Relaxed structures: Fd-3m MgCu2(111) on Pm-3m BaSnO3(100)

5 cells of MgCu2(111) on 6 of BaSnO3(100), with [1-21] along [010]; the film is strained by +0.8% and −3.0% in the plane and +0.9% along its normal. The learned potential PET-MAD placed the film on the substrate, for up to three pairs of terminations. DFT then relaxed up to 6 Å on each side of the interface, with the rest of the substrate held and the rest of the film rigid, and the same atoms of each slab alone.

The interface (30 Ba, 60 Cu, 30 Mg, 90 O and 30 Sn atoms), relaxed in r2SCAN+rVV10:
240
Lattice="-8.2465 0 0 -4.1233 -12.3698 0 0 0 44.8" pbc="T T F"
O -10.311 -10.31 6.873
O -6.188 -10.31 6.873
O -6.188 -6.186 6.873
O -2.065 -6.186 6.873
O -6.188 -2.063 6.873
O -2.065 -2.063 6.873
Ba -8.245 -8.248 6.997
Ba -4.122 -8.248 6.997
Ba -8.245 -4.125 6.997
Ba -4.122 -4.125 6.997
Ba -8.245 -0.001 6.997
Ba -4.122 -0.001 6.997
Sn -10.309 -10.31 8.912
O -8.246 -10.31 8.934
Sn -6.186 -10.31 8.912
O -4.123 -10.31 8.934
O -10.308 -8.248 8.934
O -6.184 -8.248 8.934
O -8.246 -6.187 8.934
Sn -6.186 -6.187 8.912
O -4.123 -6.187 8.934
Sn -2.063 -6.187 8.912
O -6.184 -4.125 8.934
O -2.061 -4.125 8.934
O -8.246 -2.063 8.934
Sn -6.186 -2.064 8.912
O -4.123 -2.063 8.934
Sn -2.063 -2.064 8.912
O -6.184 -0.002 8.934
O -2.061 -0.002 8.934
O -10.309 -10.308 10.983
O -6.186 -10.308 10.983
Ba -8.249 -8.249 11.012
Ba -4.126 -8.249 11.012
O -6.186 -6.185 10.983
O -2.063 -6.185 10.983
Ba -8.249 -4.126 11.012
Ba -4.126 -4.126 11.012
O -6.186 -2.061 10.983
O -2.063 -2.061 10.983
Ba -4.126 -0.003 11.012
Ba -0.003 -0.003 11.012
Sn -10.308 -10.308 13.046
O -8.246 -10.308 13.046
Sn -6.185 -10.308 13.046
O -4.123 -10.308 13.046
O -10.308 -8.246 13.046
O -6.185 -8.246 13.046
O -8.246 -6.185 13.046
Sn -6.185 -6.185 13.046
O -4.123 -6.185 13.046
Sn -2.062 -6.185 13.046
O -6.185 -4.123 13.046
O -2.062 -4.123 13.046
O -8.246 -2.062 13.046
Sn -6.185 -2.062 13.046
O -4.123 -2.062 13.046
Sn -2.062 -2.062 13.046
O -6.185 0 13.046
O -2.062 0 13.046
O -10.308 -10.308 15.108
O -6.185 -10.308 15.108
Ba -8.246 -8.246 15.108
Ba -4.123 -8.246 15.108
O -6.185 -6.185 15.108
O -2.062 -6.185 15.108
Ba -8.246 -4.123 15.108
Ba -4.123 -4.123 15.108
O -6.185 -2.062 15.108
O -2.062 -2.062 15.108
Ba -4.123 0 15.108
Ba 0 0 15.108
Sn -10.308 -10.308 17.17
O -8.246 -10.308 17.17
Sn -6.185 -10.308 17.17
O -4.123 -10.308 17.17
O -10.308 -8.246 17.17
O -6.185 -8.246 17.17
O -8.246 -6.185 17.17
Sn -6.185 -6.185 17.17
O -4.123 -6.185 17.17
Sn -2.062 -6.185 17.17
O -6.185 -4.123 17.17
O -2.062 -4.123 17.17
O -8.246 -2.062 17.17
Sn -6.185 -2.062 17.17
O -4.123 -2.062 17.17
Sn -2.062 -2.062 17.17
O -6.185 0 17.17
O -2.062 0 17.17
O -10.308 -10.308 19.231
O -6.185 -10.308 19.231
Ba -8.246 -8.246 19.231
Ba -4.123 -8.246 19.231
O -6.185 -6.185 19.231
O -2.062 -6.185 19.231
Ba -8.246 -4.123 19.231
Ba -4.123 -4.123 19.231
O -6.185 -2.062 19.231
O -2.062 -2.062 19.231
Ba -4.123 0 19.231
Ba 0 0 19.231
O -10.264 -12.361 21.285
O -6.225 -12.363 21.287
Sn -10.306 -10.309 21.288
O -8.244 -10.269 21.307
Sn -6.183 -10.306 21.289
O -4.121 -10.346 21.307
O -10.349 -8.252 21.284
O -6.142 -8.253 21.286
Sn -10.3 -6.193 21.294
O -8.242 -6.231 21.312
Sn -6.181 -6.19 21.289
O -4.115 -6.141 21.277
O -6.225 -4.122 21.315
O -2.005 -4.123 21.318
Sn -6.181 -2.054 21.289
O -4.114 -2.105 21.277
Sn -2.053 -2.053 21.296
O -8.242 -2.014 21.311
Ba -4.115 -8.245 23.311
Ba -8.242 -4.121 23.349
Ba -4.094 -4.121 23.266
Ba -4.111 0 23.313
Ba -4.131 -12.366 23.354
O -10.303 -10.293 23.371
O -6.179 -10.318 23.374
Ba -8.253 -8.249 23.352
O -10.332 -6.276 23.377
O -6.134 -6.28 23.352
O -6.133 -1.963 23.35
O -2.083 -1.974 23.38
O -5.899 -4.122 25.15
O -2.318 -4.125 25.262
O -8.242 -10.621 25.365
Sn -10.307 -10.369 25.431
Sn -6.184 -10.241 25.437
O -4.114 -9.994 25.367
Sn -6.162 -6.124 25.405
O -8.236 -5.881 25.395
O -8.229 -2.361 25.394
Sn -6.159 -2.118 25.404
O -6.608 -8.224 25.53
Sn -10.292 -6.17 25.464
Sn -2.043 -2.076 25.473
O -6.606 -0.015 25.532
O -4.082 -6.571 25.578
O -4.083 -1.671 25.572
O -9.895 -8.239 25.66
O -1.648 -0.002 25.652
Cu -8.116 -7.947 27.104
Cu -8.113 -0.305 27.098
Cu -4.188 -7.756 27.423
Cu -4.185 -0.499 27.412
Cu -8.31 -10.42 27.479
Cu -4.186 -10.202 27.477
Cu -8.375 -5.418 27.479
Cu -4.287 -5.361 27.546
Cu -2.194 -4.122 27.481
Cu -4.298 -2.899 27.548
Cu -8.376 -2.831 27.476
Cu -6.149 -11.655 27.639
Cu -10.274 -8.966 27.644
Cu -6.265 -6.606 27.901
Cu -6.268 -1.645 27.903
Mg -10.435 -11.489 28.891
Mg -6.309 -9.135 28.886
Mg -2.208 -6.557 28.915
Mg -6.333 -4.127 28.931
Mg -2.209 -1.693 28.904
Cu -7.729 -11.64 29.466
Cu -3.606 -8.999 29.468
Cu -7.875 -6.72 29.507
Cu -3.6 -4.131 29.488
Cu -7.874 -1.538 29.509
Mg -9.091 -4.126 29.944
Mg -4.963 -11.527 30.009
Mg -9.082 -9.099 30.006
Mg -4.95 -6.617 30.102
Mg -4.949 -1.638 30.104
Cu -9.14 -11.535 31.502
Cu -11.194 -10.289 31.488
Cu -7.073 -10.323 31.493
Cu -5.018 -9.083 31.503
Cu -7.079 -7.846 31.509
Cu -2.946 -7.839 31.524
Cu -9.152 -6.591 31.538
Cu -7.084 -5.37 31.479
Cu -2.945 -5.344 31.51
Cu -5.023 -4.124 31.504
Cu -7.081 -2.877 31.47
Cu -2.949 -2.896 31.515
Cu -0.906 -1.656 31.541
Cu -7.083 -0.399 31.512
Cu -2.941 -0.406 31.52
Mg -5.019 -11.542 33.044
Mg -9.142 -9.068 33.044
Mg -5.019 -6.594 33.044
Mg -9.142 -4.12 33.044
Mg -5.019 -1.646 33.044
Cu -10.533 -11.543 33.531
Cu -6.409 -9.069 33.531
Cu -2.286 -6.595 33.531
Cu -6.409 -4.121 33.531
Cu -2.286 -1.647 33.531
Mg -7.795 -11.544 34.017
Mg -3.672 -9.07 34.017
Mg -7.795 -6.596 34.017
Mg -3.672 -4.122 34.017
Mg -7.795 -1.649 34.017
Cu -11.924 -11.547 35.53
Cu -9.861 -10.306 35.534
Cu -5.736 -10.308 35.533
Cu -7.801 -9.073 35.53
Cu -9.86 -7.834 35.533
Cu -5.738 -7.832 35.534
Cu -3.678 -6.599 35.53
Cu -9.861 -5.358 35.534
Cu -5.736 -5.36 35.533
Cu -7.801 -4.125 35.53
Cu -5.738 -2.885 35.534
Cu -1.613 -2.886 35.533
Cu -3.678 -1.651 35.53
Cu -5.736 -0.412 35.533
Cu -1.614 -0.41 35.534
Mg -7.796 -11.545 37.013
Mg -3.673 -9.071 37.013
Mg -7.796 -6.597 37.013
Mg -3.673 -4.123 37.013
Mg -7.796 -1.649 37.013
Cu -5.063 -11.542 37.539
Cu -9.186 -9.068 37.539
Cu -5.063 -6.594 37.539
Cu -9.186 -4.12 37.539
Cu -5.063 -1.646 37.539
Mg -10.57 -11.543 37.988
Mg -6.447 -9.069 37.988
Mg -2.323 -6.595 37.988
Mg -6.447 -4.121 37.988
Mg -2.323 -1.647 37.988

The strained slab of Fd-3m MgCu2(111) alone (60 Cu and 30 Mg atoms), relaxed in r2SCAN+rVV10:
90
Lattice="-8.2465 0 0 -4.1233 -12.3698 0 0 0 24" pbc="T T F"
Cu -6.321 -11.549 6.819
Cu -8.4 -10.29 6.818
Cu -4.281 -10.327 6.82
Cu -10.444 -9.075 6.822
Cu -8.404 -7.853 6.819
Cu -4.278 -7.817 6.817
Cu -6.32 -6.601 6.822
Cu -4.28 -5.38 6.818
Cu -8.402 -5.343 6.816
Cu -2.197 -4.125 6.825
Cu -8.404 -2.906 6.823
Cu -4.276 -2.868 6.814
Cu -6.319 -1.653 6.822
Cu -4.28 -0.431 6.819
Cu -0.155 -0.396 6.815
Mg -10.462 -11.547 8.124
Mg -6.339 -9.072 8.126
Mg -2.217 -6.599 8.125
Mg -6.339 -4.125 8.122
Mg -2.216 -1.648 8.125
Cu -7.729 -11.545 8.751
Cu -3.607 -9.07 8.751
Cu -7.731 -6.596 8.751
Cu -3.609 -4.122 8.75
Cu -7.728 -1.645 8.752
Mg -4.983 -11.546 9.268
Mg -9.108 -9.073 9.268
Mg -4.986 -6.597 9.269
Mg -9.109 -4.124 9.269
Mg -4.985 -1.652 9.266
Cu -9.12 -11.544 10.731
Cu -11.178 -10.307 10.735
Cu -7.055 -10.304 10.733
Cu -4.997 -9.07 10.731
Cu -7.055 -7.834 10.735
Cu -2.932 -7.83 10.733
Cu -9.12 -6.595 10.731
Cu -7.053 -5.356 10.733
Cu -2.93 -5.359 10.734
Cu -4.997 -4.121 10.73
Cu -7.055 -2.886 10.733
Cu -2.932 -2.882 10.734
Cu -0.874 -1.647 10.732
Cu -7.056 -0.409 10.736
Cu -2.931 -0.411 10.734
Mg -4.995 -11.542 12.242
Mg -9.118 -9.068 12.242
Mg -4.995 -6.594 12.242
Mg -9.118 -4.12 12.242
Mg -4.995 -1.646 12.242
Cu -10.508 -11.543 12.729
Cu -6.385 -9.069 12.729
Cu -2.262 -6.595 12.729
Cu -6.385 -4.121 12.729
Cu -2.262 -1.647 12.729
Mg -7.77 -11.545 13.215
Mg -3.647 -9.071 13.215
Mg -7.77 -6.597 13.215
Mg -3.647 -4.123 13.215
Mg -7.77 -1.649 13.215
Cu -11.9 -11.547 14.728
Cu -9.836 -10.307 14.732
Cu -5.712 -10.308 14.731
Cu -7.777 -9.073 14.728
Cu -9.835 -7.835 14.731
Cu -5.713 -7.833 14.732
Cu -3.654 -6.599 14.728
Cu -9.836 -5.359 14.732
Cu -5.712 -5.361 14.731
Cu -7.777 -4.125 14.728
Cu -5.713 -2.885 14.732
Cu -1.589 -2.886 14.731
Cu -3.654 -1.651 14.728
Cu -5.712 -0.413 14.731
Cu -1.59 -0.411 14.732
Mg -7.772 -11.545 16.211
Mg -3.649 -9.072 16.211
Mg -7.772 -6.598 16.211
Mg -3.649 -4.123 16.211
Mg -7.772 -1.65 16.211
Cu -5.038 -11.542 16.737
Cu -9.162 -9.068 16.737
Cu -5.038 -6.594 16.737
Cu -9.162 -4.12 16.737
Cu -5.038 -1.646 16.737
Mg -10.545 -11.543 17.186
Mg -6.422 -9.069 17.186
Mg -2.299 -6.595 17.186
Mg -6.422 -4.121 17.186
Mg -2.299 -1.647 17.186
